Relaxed structures: P213 PdGa(100) on Fm-3m TaN(100)

2 cells of PdGa(100) on 5 of TaN(100), with [01-1] along [01-3]; the film is strained by +0.4% and +0.4% in the plane and −0.2% along its normal. The learned potential PET-MAD placed the film on the substrate, for up to three pairs of terminations. DFT then relaxed up to 6 Å on each side of the interface, with the rest of the substrate held and the rest of the film rigid, and the same atoms of each slab alone.

The interface (20 Ga, 30 N, 20 Pd and 30 Ta atoms), relaxed in r2SCAN+rVV10:
100
Lattice="3.1032 6.2063 0 -6.2063 3.1032 0 0 0 38.4" pbc="T T F"
N -3.381 3.003 7.101
N -0.277 3.003 7.101
N -3.381 6.106 7.101
N -0.277 6.106 7.101
N 2.826 6.106 7.101
Ta -1.831 1.448 7.462
Ta -4.934 4.551 7.462
Ta -1.831 4.551 7.462
Ta 1.272 4.551 7.462
Ta -1.831 7.654 7.462
Ta -3.341 3.025 9.387
Ta -0.238 3.025 9.387
Ta -3.341 6.128 9.387
Ta -0.238 6.128 9.387
Ta 2.865 6.128 9.387
N -1.789 1.476 9.638
N -4.892 4.58 9.638
N -1.789 4.58 9.638
N 1.314 4.58 9.638
N -1.789 7.683 9.638
N -3.404 3.011 11.642
N -0.301 3.011 11.642
N -3.404 6.114 11.642
N -0.301 6.114 11.642
N 2.802 6.114 11.642
Ta -1.844 1.462 11.853
Ta -4.947 4.565 11.853
Ta -1.844 4.565 11.853
Ta 1.259 4.565 11.853
Ta -1.844 7.668 11.853
Ta -6.173 3.149 13.837
Ta -3.039 3.12 13.833
Ta 0.047 3.141 13.844
Ta 0.065 6.235 13.848
Ta -3.045 6.256 13.813
N -4.623 4.676 14.102
N -1.515 7.793 14.118
N -1.513 1.581 14.197
N -1.526 4.694 14.172
N 1.584 4.676 14.191
N -3.149 6.253 16.044
N -3.192 3.039 16.085
N -0.069 6.169 16.094
N 0.029 0.066 16.154
N -0.02 3.07 16.185
Ta -4.546 4.704 16.301
Ta -1.661 7.687 16.303
Ta -1.631 1.53 16.419
Ta -1.647 4.597 16.355
Ta 1.513 4.694 16.404
Ta -2.987 3.048 18.384
N -4.675 4.633 18.398
Ta -2.976 6.062 18.389
Ta 3.03 6.14 18.39
Ta 0.058 6.33 18.427
Ta 0.103 3.263 18.466
N -1.524 7.81 18.488
N -1.388 1.609 18.643
N -1.436 4.684 18.607
N 1.644 4.624 18.651
Ga -1.833 1.946 20.907
Pd -3.497 3.954 20.886
Pd 1.139 5.476 20.852
Ga -3.342 6.568 21.037
Ga -5.757 3.086 21.618
Pd 0.492 2.668 21.695
Ga -1.093 4.645 21.668
Pd -0.959 7.279 21.79
Pd -1.418 0.886 23.202
Ga -3.181 2.931 23.292
Ga 1.484 4.475 23.274
Pd -2.963 5.51 23.26
Ga 0.824 1.673 24.11
Pd -0.873 3.635 24.207
Ga -0.718 6.332 24.16
Pd -2.416 8.291 24.176
Pd -3.528 3.868 25.635
Pd 1.137 5.413 25.612
Ga -1.784 1.793 25.696
Ga -3.347 6.466 25.707
Pd 0.576 2.621 26.626
Ga -5.768 3.03 26.559
Ga -1.113 4.581 26.559
Pd -0.976 7.276 26.626
Pd -1.446 0.887 28.031
Pd -2.997 5.542 28.031
Ga -3.151 2.949 28.099
Ga 1.504 4.501 28.099
Ga 0.828 1.687 28.972
Pd -0.876 3.682 28.962
Ga -0.724 6.342 28.972
Pd -2.427 8.337 28.962
Pd -3.493 3.862 30.458
Pd 1.162 5.413 30.458
Ga -1.846 1.798 30.663
Ga -3.398 6.453 30.663
Pd 0.465 2.659 31.291
Ga -5.823 3.192 31.344
Ga -1.168 4.744 31.344
Pd -1.086 7.314 31.291

The strained slab of P213 PdGa(100) alone (20 Ga and 20 Pd atoms), relaxed in r2SCAN+rVV10:
40
Lattice="3.1032 6.2063 0 -6.2063 3.1032 0 0 0 24" pbc="T T F"
Pd -3.288 3.658 6.836
Pd 1.367 5.21 6.836
Ga -1.728 1.652 6.854
Ga -3.279 6.307 6.854
Ga -5.557 2.819 7.509
Ga -0.902 4.37 7.509
Pd 0.664 2.329 7.649
Pd -0.887 6.984 7.649
Pd -2.832 5.247 9.133
Pd 1.822 6.798 9.133
Ga -3.053 2.633 9.175
Ga 1.602 4.185 9.175
Ga -5.241 4.478 10.007
Ga -0.587 6.03 10.007
Pd -0.744 3.34 10.076
Pd -2.295 7.995 10.076
Pd -3.402 3.567 11.517
Pd 1.253 5.119 11.517
Ga -1.669 1.505 11.575
Ga -3.221 6.16 11.575
Ga -0.989 4.287 12.437
Ga -2.54 8.942 12.437
Pd 0.7 2.327 12.504
Pd -0.851 6.982 12.504
Pd -2.873 5.248 13.909
Pd 1.782 6.799 13.909
Ga -3.026 2.655 13.977
Ga 1.629 4.207 13.977
Pd -0.751 3.388 14.84
Pd -2.303 8.043 14.84
Ga -5.254 4.497 14.85
Ga -0.599 6.048 14.85
Pd -3.368 3.568 16.336
Pd 1.286 5.119 16.336
Ga -1.722 1.504 16.541
Ga -3.273 6.159 16.541
Pd 0.59 2.365 17.169
Ga -5.698 2.898 17.222
Ga -1.044 4.45 17.222
Pd -0.962 7.02 17.169
